Relaxed point defects in AlCuO2 (R-3m)

Each is one defect in a periodic cell, named by the atoms that it adds and removes. Nearby atoms may have rearranged, and its site needn't be the most stable one. Unless it was free, the lattice is the bulk crystal's, which may come from another functional.

Cu in place of one O atom (Al20Cu21O39, charge -3), loosely relaxed in r2SCAN:
80
Lattice="0 9.8552 0 7.1124 4.1063 -5.6475 -7.1124 4.1063 -5.6475" pbc="T T T"
Al 0.001 13.145 -11.273
Al -0.002 8.252 -11.238
O 0.006 9.898 -10.356
O -0.012 14.744 -10.258
Cu 1.49 7.446 -8.456
Cu -2.923 9.92 -8.505
Cu 2.871 9.896 -8.511
Cu 0.009 9.959 -8.512
Cu -1.416 12.35 -8.506
Cu 1.405 12.32 -8.49
Cu -2.887 14.808 -8.476
Cu 2.947 14.793 -8.478
Cu -1.482 7.435 -8.437
Cu -0.025 14.777 -8.438
O 4.296 7.408 -6.656
O 0.002 9.934 -6.679
O -1.429 12.39 -6.66
O -5.706 4.94 -6.617
O 5.708 4.945 -6.589
O -2.866 4.967 -6.635
O -0.006 4.979 -6.616
O 2.873 4.953 -6.638
O -4.298 7.41 -6.648
O -1.425 7.425 -6.612
O 1.429 7.419 -6.635
O -2.87 9.91 -6.641
O 2.865 9.916 -6.648
O 5.697 9.87 -6.569
O 4.285 12.342 -6.559
O -4.283 12.354 -6.561
O 1.427 12.37 -6.643
O -5.704 9.858 -6.525
Al -4.269 4.133 -5.675
Al 1.426 4.148 -5.694
Al 4.273 4.131 -5.668
Al -1.422 4.156 -5.685
Al -5.689 6.588 -5.688
Al -2.859 6.617 -5.665
Al 2.858 6.612 -5.669
Al 5.691 6.587 -5.687
Al -1.454 9.091 -5.689
Al 1.442 9.072 -5.725
Al 4.277 9.055 -5.665
Al 2.86 11.549 -5.682
Al -2.862 11.558 -5.694
Al -0.006 11.553 -5.686
Al 0.01 6.652 -5.594
Al -4.28 9.057 -5.648
Al -5.668 11.538 -5.548
Al 5.667 11.543 -5.545
O 1.463 5.741 -4.774
O -2.924 8.234 -4.766
O 2.914 8.248 -4.786
O -1.441 10.806 -4.77
O -4.273 5.781 -4.727
O -1.458 5.757 -4.739
O 4.275 5.786 -4.725
O -5.698 8.196 -4.69
O 5.695 8.209 -4.709
O -4.249 10.701 -4.672
O 4.249 10.69 -4.675
O 1.431 10.762 -4.744
O -2.824 13.198 -4.723
O 0.002 13.186 -4.734
O 2.832 13.18 -4.719
O -5.636 3.373 -4.623
O 5.635 3.367 -4.606
Cu -0.004 8.533 -3.976
Cu -2.799 3.316 -2.865
Cu 0.008 3.326 -2.857
Cu 2.796 3.339 -2.859
Cu 1.553 5.661 -2.852
Cu 2.252 8.118 -2.878
Cu -2.232 8.215 -2.862
Cu -1.331 10.527 -2.863
Cu 1.35 10.572 -2.864
Cu -1.536 5.675 -2.847
Cu 0.017 7.302 -2.277
O 0.002 3.307 -0.979
O -0.001 8.253 -0.638

Cu in place of one O atom (Al20Cu21O39, charge +2, atomic moments summing to 0.8 μB), loosely relaxed in r2SCAN:
80
Lattice="0 9.8552 0 7.1124 4.1063 -5.6475 -7.1124 4.1063 -5.6475" pbc="T T T"
Al 0.004 8.222 -11.251
O 0.005 14.775 -10.354
O -0.003 9.865 -10.326
Cu -1.412 7.438 -8.456
Cu 1.408 7.403 -8.474
Cu -0.012 9.822 -8.452
Cu -2.851 9.861 -8.502
Cu 2.851 9.869 -8.511
Cu -1.413 12.31 -8.493
Cu 1.404 12.287 -8.487
Cu 0.009 14.734 -8.519
Cu -2.83 14.787 -8.49
Cu 2.817 14.794 -8.499
O 2.892 9.878 -6.658
O 0.006 14.701 -6.668
O -5.704 4.926 -6.622
O -2.832 4.934 -6.632
O 2.829 4.923 -6.632
O 5.678 4.939 -6.622
O -4.256 7.391 -6.624
O -1.381 7.435 -6.562
O 1.38 7.406 -6.584
O 4.262 7.403 -6.64
O -5.693 9.844 -6.626
O -2.891 9.874 -6.647
O 5.709 9.878 -6.645
O -4.275 12.336 -6.636
O -1.423 12.292 -6.629
O 1.42 12.278 -6.624
O 4.268 12.332 -6.624
O -0.014 9.777 -6.541
Al -0.025 6.438 -5.83
Al 1.519 9.095 -5.759
Al 4.266 4.112 -5.653
Al -5.693 6.57 -5.665
Al -2.854 6.564 -5.652
Al 2.873 6.558 -5.691
Al 5.695 6.578 -5.653
Al -4.299 9.038 -5.658
Al 4.309 9.049 -5.692
Al -1.534 9.094 -5.706
Al -5.701 11.509 -5.675
Al -2.876 11.516 -5.676
Al 2.865 11.509 -5.655
Al -1.435 13.927 -5.668
Al 1.431 13.914 -5.682
Al -4.276 13.971 -5.668
Al -0.005 11.489 -5.642
Al 5.698 11.507 -5.635
O -1.397 5.744 -4.733
O -4.263 5.752 -4.708
O 1.423 5.752 -4.711
O 4.259 5.76 -4.708
O -5.693 8.205 -4.698
O -2.85 8.221 -4.701
O 2.843 8.212 -4.719
O 5.689 8.221 -4.71
O -4.276 10.684 -4.711
O -1.448 10.688 -4.702
O 1.433 10.655 -4.706
O 4.271 10.673 -4.704
O -5.672 13.149 -4.68
O -2.848 13.149 -4.708
O 0.004 13.132 -4.699
O 2.839 13.139 -4.695
O 5.668 13.16 -4.667
Cu 0.783 7.541 -3.749
Cu -1.329 5.846 -2.866
Cu -2.87 3.319 -2.85
Cu -0.003 3.279 -2.835
Cu 2.866 3.254 -2.833
Cu 1.502 5.496 -2.816
Cu -2.95 8.207 -2.84
Cu 2.955 8.263 -2.841
Cu 1.383 10.603 -2.839
Cu -1.554 10.904 -2.842
Cu -0.602 8.795 -2.631
O -0.002 3.282 -0.978
O -0.015 8.238 -0.908
Al 0.003 4.931 -0.02

Cu in place of one O atom (Al20Cu21O39, charge -2, atomic moments summing to 0.8 μB), loosely relaxed in r2SCAN:
80
Lattice="0 9.8552 0 7.1124 4.1063 -5.6475 -7.1124 4.1063 -5.6475" pbc="T T T"
Al 0.001 13.148 -11.28
Al -0.001 8.251 -11.248
O 0.004 9.899 -10.369
O -0.005 14.743 -10.26
Cu 1.48 7.438 -8.456
Cu -2.904 9.907 -8.508
Cu 2.869 9.895 -8.508
Cu 0.004 9.963 -8.53
Cu -1.419 12.344 -8.502
Cu 1.414 12.329 -8.493
Cu -2.886 14.806 -8.475
Cu 2.92 14.791 -8.476
Cu -1.475 7.429 -8.447
Cu -0.009 14.776 -8.434
O 0.001 9.938 -6.697
O -1.431 12.379 -6.652
O -5.702 4.942 -6.622
O 5.703 4.943 -6.607
O -2.865 4.96 -6.633
O -0.002 4.977 -6.606
O 2.866 4.952 -6.634
O -4.283 7.416 -6.639
O -1.424 7.418 -6.621
O 1.427 7.415 -6.631
O 4.28 7.417 -6.645
O -2.867 9.906 -6.644
O 2.864 9.907 -6.645
O 5.694 9.876 -6.57
O -4.296 12.347 -6.577
O 4.294 12.341 -6.574
O 1.428 12.368 -6.641
O -5.697 9.869 -6.548
Al -4.27 4.137 -5.672
Al 1.427 4.146 -5.682
Al 4.272 4.133 -5.668
Al -1.424 4.151 -5.68
Al -5.687 6.59 -5.69
Al -2.853 6.612 -5.663
Al 2.853 6.607 -5.667
Al 5.688 6.59 -5.69
Al -1.437 9.09 -5.738
Al 1.429 9.077 -5.746
Al 4.269 9.056 -5.652
Al -0.003 11.55 -5.685
Al 2.857 11.545 -5.683
Al -2.858 11.55 -5.69
Al 0.006 6.643 -5.6
Al -4.269 9.056 -5.644
Al -5.673 11.538 -5.537
Al 5.674 11.542 -5.538
O 2.874 8.247 -4.755
O -1.432 10.774 -4.755
O 1.461 5.749 -4.749
O -4.271 5.786 -4.722
O -1.459 5.756 -4.732
O 4.274 5.788 -4.724
O -5.69 8.206 -4.696
O -2.878 8.242 -4.747
O 5.689 8.212 -4.708
O -4.245 10.699 -4.675
O 1.428 10.75 -4.742
O 4.248 10.693 -4.674
O -2.832 13.185 -4.723
O 0.001 13.18 -4.726
O 2.837 13.174 -4.717
O -5.634 3.371 -4.625
O 5.636 3.367 -4.616
Cu -0.01 8.548 -3.977
Cu -2.82 3.313 -2.86
Cu 0.001 3.32 -2.855
Cu 2.817 3.336 -2.854
Cu -2.359 8.214 -2.851
Cu 2.396 8.156 -2.858
Cu -1.346 10.572 -2.862
Cu 1.35 10.596 -2.864
Cu -1.54 5.668 -2.843
Cu 1.55 5.664 -2.845
Cu 0.011 7.302 -2.284
O 0.001 3.312 -0.984
O 0.003 8.25 -0.652

Cu in place of one Al atom (Al19Cu21O40, charge -2), relaxed in r2SCAN:
80
Lattice="0 9.8552 0 7.1124 4.1063 -5.6475 -7.1124 4.1063 -5.6475" pbc="T T T"
Cu 0.002 8.213 -11.288
O 0.004 10.059 -10.277
O 0.002 14.766 -10.32
Cu -1.49 7.35 -8.456
Cu 1.487 7.356 -8.459
Cu -2.846 9.853 -8.469
Cu 0.005 9.93 -8.466
Cu 2.849 9.853 -8.469
Cu -1.413 12.317 -8.479
Cu 1.421 12.317 -8.48
Cu -2.849 14.786 -8.47
Cu -0.001 14.781 -8.468
Cu 2.851 14.783 -8.471
O -5.5 5.034 -6.675
O 5.506 5.027 -6.669
O -2.799 4.929 -6.599
O 0 4.931 -6.603
O 2.8 4.929 -6.6
O -4.235 7.42 -6.601
O -1.411 7.393 -6.597
O 1.412 7.392 -6.598
O 4.237 7.415 -6.601
O -5.67 9.834 -6.602
O 0 9.847 -6.607
O 5.669 9.832 -6.601
O -2.826 9.854 -6.61
O 2.826 9.851 -6.609
O -4.24 12.31 -6.621
O -1.41 12.316 -6.613
O 1.41 12.315 -6.614
O 4.24 12.307 -6.621
Al -5.69 6.56 -5.65
Al 0.001 11.494 -5.653
Al -4.275 4.109 -5.649
Al -1.414 4.108 -5.646
Al 1.416 4.106 -5.648
Al 4.276 4.105 -5.645
Al -2.841 6.569 -5.646
Al 0.001 6.574 -5.641
Al 2.843 6.567 -5.647
Al 5.695 6.558 -5.649
Al -7.111 9.034 -5.647
Al -4.258 9.036 -5.647
Al -1.416 9.035 -5.646
Al 1.418 9.033 -5.647
Al 4.26 9.032 -5.647
Al -5.693 11.511 -5.645
Al -2.841 11.5 -5.647
Al 2.842 11.499 -5.647
Al 5.692 11.508 -5.643
O -4.238 5.761 -4.672
O -1.409 5.754 -4.679
O 1.412 5.753 -4.68
O 4.243 5.759 -4.672
O -5.666 8.237 -4.692
O -2.824 8.216 -4.684
O 0.002 8.221 -4.687
O 2.828 8.214 -4.684
O 5.672 8.235 -4.692
O 4.236 10.648 -4.693
O -4.234 10.653 -4.693
O -1.409 10.676 -4.695
O 1.413 10.675 -4.697
O -2.798 13.139 -4.695
O 0.002 13.137 -4.691
O 2.8 13.139 -4.695
O -5.502 13.041 -4.623
O 5.5 13.033 -4.618
Cu -2.848 3.285 -2.824
Cu 0.003 3.287 -2.827
Cu 2.85 3.282 -2.824
Cu -1.418 5.752 -2.813
Cu 1.415 5.751 -2.814
Cu -0.003 8.139 -2.827
Cu -2.848 8.215 -2.824
Cu 2.848 8.215 -2.825
Cu -1.485 10.712 -2.834
Cu 1.491 10.719 -2.838
O 0.001 3.302 -0.974
O -0.002 8.012 -1.016

Cu in place of one Al atom (Al19Cu21O40, charge -1, atomic moments summing to 1 μB), loosely relaxed in r2SCAN:
80
Lattice="0 9.8552 0 7.1124 4.1063 -5.6475 -7.1124 4.1063 -5.6475" pbc="T T T"
O 0.009 9.942 -10.333
O 0.002 14.773 -10.323
Cu 1.463 7.372 -8.463
Cu -2.849 9.856 -8.468
Cu 0.002 9.87 -8.487
Cu 2.851 9.856 -8.47
Cu -1.42 12.316 -8.478
Cu 1.419 12.315 -8.481
Cu -2.845 14.778 -8.469
Cu 0 14.781 -8.466
Cu 2.846 14.779 -8.468
Cu -1.474 7.358 -8.447
O -5.512 5.02 -6.679
O -2.801 4.933 -6.603
O 0.002 4.932 -6.603
O 2.815 4.927 -6.602
O 5.553 4.987 -6.649
O -4.236 7.421 -6.607
O -1.413 7.395 -6.592
O 1.416 7.39 -6.602
O 4.246 7.406 -6.609
O -0.002 9.848 -6.62
O 2.832 9.849 -6.611
O -5.681 9.854 -6.601
O -2.832 9.856 -6.607
O 5.68 9.85 -6.599
O -4.249 12.312 -6.618
O -1.414 12.316 -6.614
O 1.411 12.315 -6.618
O 4.245 12.307 -6.618
Al -4.257 4.115 -5.657
Al -5.674 6.565 -5.67
Al 5.686 6.561 -5.661
Al -0.001 11.493 -5.655
Al 2.84 11.497 -5.65
Cu -7.111 4.107 -5.647
Al -1.413 4.109 -5.645
Al 4.259 4.098 -5.637
Al -2.838 6.572 -5.643
Al 0.003 6.575 -5.638
Al 2.843 6.567 -5.646
Al -7.111 9.034 -5.647
Al -4.26 9.038 -5.646
Al -1.415 9.036 -5.644
Al 1.417 9.032 -5.649
Al 4.262 9.03 -5.648
Al -5.684 11.508 -5.633
Al -2.84 11.5 -5.648
Al 5.676 11.504 -5.623
Al 1.416 13.961 -5.648
O -4.244 5.761 -4.676
O -1.409 5.754 -4.675
O 1.416 5.753 -4.678
O 4.252 5.756 -4.676
O -5.678 8.218 -4.694
O -2.83 8.219 -4.682
O 0.003 8.22 -4.673
O 2.834 8.212 -4.687
O 5.683 8.215 -4.692
O 4.238 10.647 -4.687
O -4.244 10.662 -4.686
O -1.413 10.678 -4.691
O 1.415 10.674 -4.701
O -2.812 13.141 -4.692
O 0.001 13.136 -4.692
O 2.803 13.136 -4.69
O 5.514 13.049 -4.614
O -5.551 13.081 -4.645
Cu -2.845 3.289 -2.827
Cu 0.002 3.287 -2.828
Cu 2.846 3.291 -2.824
Cu -1.416 5.753 -2.812
Cu 1.422 5.753 -2.815
Cu -2.85 8.212 -2.823
Cu -0.001 8.199 -2.806
Cu 2.851 8.213 -2.826
Cu -1.461 10.696 -2.83
Cu 1.477 10.71 -2.846
O 0.001 3.296 -0.972
O -0.007 8.126 -0.96

Al in place of one O atom (Al21Cu20O39, charge +1), loosely relaxed in r2SCAN:
80
Lattice="0 9.8552 0 7.1124 4.1063 -5.6475 -7.1124 4.1063 -5.6475" pbc="T T T"
Al 0.001 8.23 -11.284
Al 0.001 13.147 -11.285
O 0.001 9.883 -10.378
O 0 14.74 -10.273
Cu -0.003 9.945 -8.561
Cu -1.429 7.38 -8.477
Cu 1.427 7.381 -8.482
Cu -2.883 9.91 -8.505
Cu 2.879 9.906 -8.507
Cu -1.436 12.327 -8.484
Cu 1.434 12.325 -8.482
Cu -2.853 14.79 -8.467
Cu 2.858 14.785 -8.467
Cu 0.001 14.745 -8.438
O -2.866 9.9 -6.65
O -0.001 9.92 -6.736
O 2.869 9.901 -6.654
O -2.836 4.935 -6.607
O 0 4.921 -6.592
O 2.836 4.936 -6.609
O -5.67 4.957 -6.595
O 5.67 4.953 -6.594
O -4.255 7.417 -6.617
O -1.401 7.366 -6.633
O 1.4 7.362 -6.638
O 4.252 7.413 -6.622
O -5.691 9.874 -6.593
O 5.691 9.875 -6.594
O -4.293 12.338 -6.612
O -1.438 12.325 -6.616
O 1.436 12.325 -6.615
O 4.292 12.339 -6.611
Al -1.449 9.033 -5.886
Al 1.45 9.031 -5.904
Al -4.263 4.125 -5.65
Al -5.683 6.59 -5.662
Al 5.685 6.589 -5.663
Al -2.875 11.53 -5.688
Al -0.001 11.548 -5.728
Al 2.874 11.529 -5.688
Al -1.423 4.118 -5.646
Al 1.424 4.118 -5.646
Al 4.264 4.123 -5.648
Al -2.845 6.581 -5.647
Al 0 6.564 -5.649
Al 2.846 6.58 -5.649
Al -4.268 9.047 -5.638
Al 4.27 9.045 -5.64
Al -5.688 11.521 -5.573
Al 5.689 11.521 -5.568
O -4.246 5.779 -4.697
O -1.419 5.766 -4.684
O 1.423 5.768 -4.685
O 4.252 5.778 -4.699
O -5.676 8.217 -4.69
O -2.796 8.246 -4.739
O 2.799 8.245 -4.746
O 5.677 8.217 -4.693
O -1.338 10.625 -4.701
O 1.343 10.624 -4.707
O -4.236 10.688 -4.681
O 4.237 10.686 -4.681
O -2.829 13.139 -4.691
O 0.001 13.135 -4.693
O 2.83 13.139 -4.689
O -5.648 13.191 -4.654
O 5.65 13.191 -4.65
Al 0.027 9.264 -3.86
Cu 2.633 8.247 -2.855
Cu -2.859 3.284 -2.83
Cu 0.001 3.295 -2.831
Cu 2.857 3.302 -2.828
Cu -1.495 5.683 -2.817
Cu 1.496 5.696 -2.818
Cu -2.653 8.247 -2.849
Cu -1.539 10.784 -2.796
Cu 1.566 10.805 -2.8
Cu -0.012 7.535 -2.532
O 0 3.312 -0.975
O -0.001 8.211 -0.745

Al in place of one O atom (Al21Cu20O39, charge +3), loosely relaxed in r2SCAN:
80
Lattice="0 9.8552 0 7.1124 4.1063 -5.6475 -7.1124 4.1063 -5.6475" pbc="T T T"
O -0.013 14.794 -10.353
O -0.019 9.867 -10.334
Cu -1.418 7.447 -8.47
Cu 1.376 7.416 -8.484
Cu -0.024 9.832 -8.471
Cu -2.893 9.885 -8.507
Cu 2.854 9.865 -8.507
Cu -1.362 12.316 -8.48
Cu 1.401 12.29 -8.484
Cu -2.799 14.843 -8.484
Cu 0.019 14.757 -8.513
Cu 2.799 14.785 -8.496
O 0.011 4.866 -6.65
O -5.709 4.942 -6.628
O -2.839 4.948 -6.628
O 2.797 4.917 -6.625
O 5.655 4.949 -6.623
O -4.271 7.405 -6.623
O 1.361 7.419 -6.578
O 4.247 7.432 -6.627
O -1.405 7.454 -6.576
O -0.046 9.799 -6.569
O -5.709 9.853 -6.612
O -2.913 9.894 -6.649
O 2.891 9.862 -6.644
O 5.706 9.883 -6.647
O -1.431 12.302 -6.616
O 1.408 12.272 -6.624
O 4.248 12.332 -6.62
O -4.274 12.352 -6.61
Al -0.074 6.464 -5.839
Al 2.888 6.544 -5.782
Al 1.472 9.137 -5.821
Al -4.293 4.129 -5.65
Al 4.262 4.109 -5.65
Al 7.097 4.12 -5.652
Al -5.709 6.577 -5.663
Al -1.558 9.107 -5.718
Al 4.327 9.076 -5.712
Al -5.72 11.527 -5.674
Al 5.693 11.523 -5.657
Al -1.448 13.941 -5.656
Al 1.413 13.896 -5.694
Al -2.873 6.579 -5.641
Al 5.689 6.578 -5.648
Al 7.102 9.048 -5.65
Al -4.309 9.05 -5.642
Al -2.887 11.522 -5.643
Al -0.02 11.497 -5.633
Al 2.855 11.514 -5.648
O -4.276 5.762 -4.703
O -1.403 5.762 -4.73
O 1.399 5.839 -4.667
O 4.226 5.775 -4.716
O -5.71 8.213 -4.691
O -2.857 8.233 -4.692
O 2.734 8.173 -4.658
O 5.66 8.227 -4.695
O 1.421 10.649 -4.713
O -4.294 10.693 -4.7
O -1.448 10.676 -4.69
O 4.257 10.671 -4.696
O -0.002 13.146 -4.689
O -5.704 13.157 -4.691
O -2.853 13.161 -4.693
O 2.821 13.153 -4.688
O 5.66 13.161 -4.677
Al 1.344 7.419 -3.68
Cu -1.378 5.806 -2.861
Cu -0.417 8.463 -2.874
Cu -0.052 3.236 -2.83
Cu 2.873 3.228 -2.828
Cu -2.864 3.324 -2.843
Cu 1.436 5.287 -2.759
Cu -2.919 8.227 -2.832
Cu 3.239 8.431 -2.763
Cu 1.389 10.638 -2.839
Cu -1.495 10.725 -2.831
O -0.022 3.297 -0.976
O -0.039 8.251 -0.962

Al in place of one O atom (Al21Cu20O39, charge -1, atomic moments summing to 1.4 μB), loosely relaxed in r2SCAN:
80
Lattice="0 9.8552 0 7.1124 4.1063 -5.6475 -7.1124 4.1063 -5.6475" pbc="T T T"
Al 0.004 8.252 -11.264
Al 0.004 13.144 -11.284
O 0.005 9.905 -10.355
O -0.001 14.746 -10.277
Cu -2.871 9.907 -8.511
Cu 0.002 9.935 -8.513
Cu 2.838 9.903 -8.513
Cu -1.426 12.349 -8.511
Cu 1.42 12.352 -8.51
Cu -2.91 14.8 -8.489
Cu 0.009 14.779 -8.45
Cu 2.91 14.795 -8.487
Cu -1.427 7.449 -8.431
Cu 1.434 7.446 -8.441
O 4.274 7.413 -6.653
O -2.869 9.907 -6.659
O 0.003 9.91 -6.669
O 2.876 9.906 -6.663
O -1.428 12.38 -6.668
O 1.431 12.381 -6.667
O -5.692 4.962 -6.603
O -2.871 4.96 -6.648
O 0.006 4.971 -6.62
O 2.866 4.962 -6.642
O 5.696 4.96 -6.596
O -4.274 7.421 -6.648
O -1.389 7.438 -6.589
O 1.398 7.433 -6.597
O -5.69 9.877 -6.58
O 5.699 9.868 -6.583
O -4.298 12.351 -6.593
O 4.303 12.353 -6.581
Al -4.274 4.143 -5.668
Al -1.428 4.143 -5.699
Al 1.433 4.145 -5.688
Al 4.277 4.144 -5.665
Al -5.686 6.594 -5.686
Al -2.852 6.611 -5.671
Al 2.854 6.609 -5.672
Al 5.692 6.593 -5.683
Al -4.266 9.059 -5.656
Al -1.447 9.105 -5.724
Al 1.451 9.102 -5.74
Al 4.276 9.06 -5.661
Al -2.862 11.553 -5.706
Al 0.004 11.561 -5.701
Al 2.869 11.559 -5.708
Al 0.002 6.592 -5.611
Al -5.676 11.545 -5.556
Al 5.68 11.556 -5.527
O -1.466 5.741 -4.756
O -2.866 8.251 -4.754
O 2.878 8.251 -4.759
O -1.438 10.78 -4.78
O 1.452 10.782 -4.784
O -4.264 5.794 -4.714
O 1.465 5.755 -4.739
O 4.267 5.796 -4.714
O -5.685 8.216 -4.709
O 5.688 8.215 -4.711
O -4.247 10.7 -4.688
O 4.252 10.697 -4.687
O -2.837 13.177 -4.726
O 0.002 13.183 -4.73
O 2.842 13.185 -4.721
O -5.642 3.362 -4.623
O 5.65 3.366 -4.612
Al 0.043 8.645 -3.574
Cu -2.846 3.253 -2.865
Cu 0 3.312 -2.862
Cu 2.821 3.303 -2.86
Cu -1.708 5.51 -2.878
Cu 1.606 5.665 -2.853
Cu 2.49 8.229 -2.854
Cu -1.346 10.636 -2.857
Cu 1.393 10.652 -2.863
Cu -2.38 8.218 -2.849
Cu -0.16 7.015 -2.233
O 0.002 3.314 -0.994
O 0.005 8.241 -0.703

Al in place of one O atom (Al21Cu20O39, charge -3), loosely relaxed in r2SCAN:
80
Lattice="0 9.8552 0 7.1124 4.1063 -5.6475 -7.1124 4.1063 -5.6475" pbc="T T T"
Al 0 8.247 -11.266
Al -0.002 13.141 -11.283
O 0.003 9.902 -10.333
O -0.006 14.744 -10.269
Cu -2.871 9.903 -8.507
Cu 0.007 9.927 -8.488
Cu 2.852 9.889 -8.508
Cu -1.411 12.359 -8.522
Cu 1.408 12.364 -8.521
Cu -2.95 14.825 -8.497
Cu 2.955 14.809 -8.495
Cu -1.436 7.43 -8.423
Cu 1.434 7.453 -8.422
Cu -0.012 14.809 -8.443
O -2.885 4.967 -6.655
O 2.883 4.968 -6.657
O -4.3 7.409 -6.659
O 4.295 7.403 -6.663
O -2.879 9.906 -6.658
O 2.88 9.911 -6.662
O -1.431 12.408 -6.692
O 1.426 12.408 -6.692
O -5.695 4.965 -6.57
O -0.006 4.998 -6.616
O 5.694 4.967 -6.565
O -1.404 7.443 -6.577
O 1.396 7.451 -6.576
O -5.704 9.862 -6.551
O 0.002 9.908 -6.646
O 5.693 9.859 -6.566
O -4.296 12.354 -6.576
O 4.299 12.354 -6.583
Al -4.279 4.139 -5.669
Al 4.278 4.143 -5.667
Al -1.431 4.156 -5.709
Al 1.43 4.16 -5.715
Al -5.691 6.585 -5.679
Al -2.865 6.615 -5.674
Al 2.859 6.62 -5.676
Al 5.692 6.586 -5.676
Al -4.283 9.054 -5.663
Al -1.463 9.106 -5.663
Al 1.463 9.111 -5.657
Al 4.282 9.058 -5.67
Al -2.871 11.567 -5.723
Al 0 11.567 -5.705
Al 2.872 11.571 -5.728
Al -5.675 11.544 -5.552
Al 5.677 11.546 -5.558
Al -0.003 6.638 -5.513
O -1.494 5.724 -4.756
O 1.489 5.731 -4.769
O -2.937 8.237 -4.774
O 2.938 8.248 -4.786
O -1.467 10.838 -4.82
O 1.476 10.845 -4.822
O -4.268 5.788 -4.709
O 4.269 5.794 -4.71
O -5.703 8.201 -4.708
O 5.699 8.205 -4.712
O -4.253 10.697 -4.689
O 4.257 10.702 -4.694
O -2.837 13.19 -4.735
O 0.001 13.194 -4.748
O 2.842 13.195 -4.741
O -5.65 3.356 -4.61
O 5.649 3.357 -4.61
Al 0.005 8.653 -3.58
Cu 2.784 3.237 -2.876
Cu -2.799 3.268 -2.873
Cu 0.008 3.296 -2.87
Cu -1.671 5.605 -2.86
Cu 1.696 5.553 -2.867
Cu -2.229 8.204 -2.855
Cu 2.234 8.181 -2.862
Cu -1.301 10.606 -2.856
Cu 1.343 10.586 -2.867
Cu 0.036 6.996 -2.285
O -0.002 3.305 -0.988
O 0.001 8.228 -0.698

Al in place of one O atom (Al21Cu20O39, charge +2, atomic moments summing to 0.7 μB), loosely relaxed in r2SCAN:
80
Lattice="0 9.8552 0 7.1124 4.1063 -5.6475 -7.1124 4.1063 -5.6475" pbc="T T T"
O -0.027 14.805 -10.351
O -0.027 9.861 -10.335
Cu 1.352 7.424 -8.497
Cu -1.426 7.452 -8.468
Cu -0.034 9.836 -8.469
Cu -2.977 9.926 -8.501
Cu 2.844 9.873 -8.502
Cu -1.335 12.312 -8.482
Cu 1.4 12.289 -8.476
Cu 0.002 14.785 -8.509
Cu 2.803 14.774 -8.506
Cu -2.794 14.877 -8.487
O -5.712 4.94 -6.626
O -0.006 4.892 -6.647
O 2.807 4.908 -6.648
O 5.653 4.944 -6.622
O -2.843 4.956 -6.628
O -4.28 7.398 -6.62
O -1.412 7.45 -6.572
O 1.358 7.427 -6.607
O 4.26 7.425 -6.647
O -5.724 9.835 -6.569
O -0.044 9.815 -6.569
O -2.906 9.889 -6.631
O 2.865 9.874 -6.644
O 5.687 9.873 -6.634
O -1.428 12.316 -6.619
O 1.401 12.294 -6.618
O 4.241 12.333 -6.618
O -4.268 12.365 -6.575
Al -0.06 6.499 -5.782
Al 2.879 6.547 -5.825
Al 1.452 9.118 -5.777
Al -5.714 6.571 -5.658
Al -1.536 9.097 -5.684
Al 4.292 9.064 -5.699
Al -5.727 11.524 -5.695
Al 2.844 11.515 -5.654
Al 5.687 11.524 -5.674
Al 1.408 13.928 -5.69
Al -1.446 13.957 -5.661
Al -4.295 4.127 -5.642
Al 4.256 4.111 -5.65
Al -2.874 6.582 -5.64
Al 5.68 6.572 -5.647
Al -4.313 9.05 -5.636
Al 7.093 9.047 -5.637
Al -2.888 11.524 -5.64
Al -0.023 11.506 -5.635
O -4.281 5.759 -4.7
O -1.414 5.765 -4.718
O 1.408 5.824 -4.726
O 4.216 5.778 -4.729
O -5.718 8.197 -4.679
O -2.876 8.229 -4.691
O 2.772 8.186 -4.726
O 5.657 8.222 -4.696
O -4.299 10.695 -4.697
O -1.453 10.698 -4.691
O 1.416 10.665 -4.708
O 4.251 10.678 -4.699
O -5.721 13.157 -4.699
O -2.844 13.172 -4.693
O -0.005 13.155 -4.69
O 2.818 13.156 -4.691
O 5.656 13.161 -4.682
Al 1.536 7.328 -3.599
Cu -0.34 8.407 -3
Cu -2.84 3.332 -2.852
Cu -0.073 3.219 -2.828
Cu 2.881 3.219 -2.829
Cu -1.386 5.798 -2.849
Cu -2.885 8.227 -2.83
Cu 1.394 10.628 -2.837
Cu -1.477 10.692 -2.83
Cu 1.407 5.193 -2.731
Cu 3.331 8.498 -2.737
O -0.027 3.288 -0.969
O -0.05 8.248 -0.994
Al -0.024 9.86 -0.022
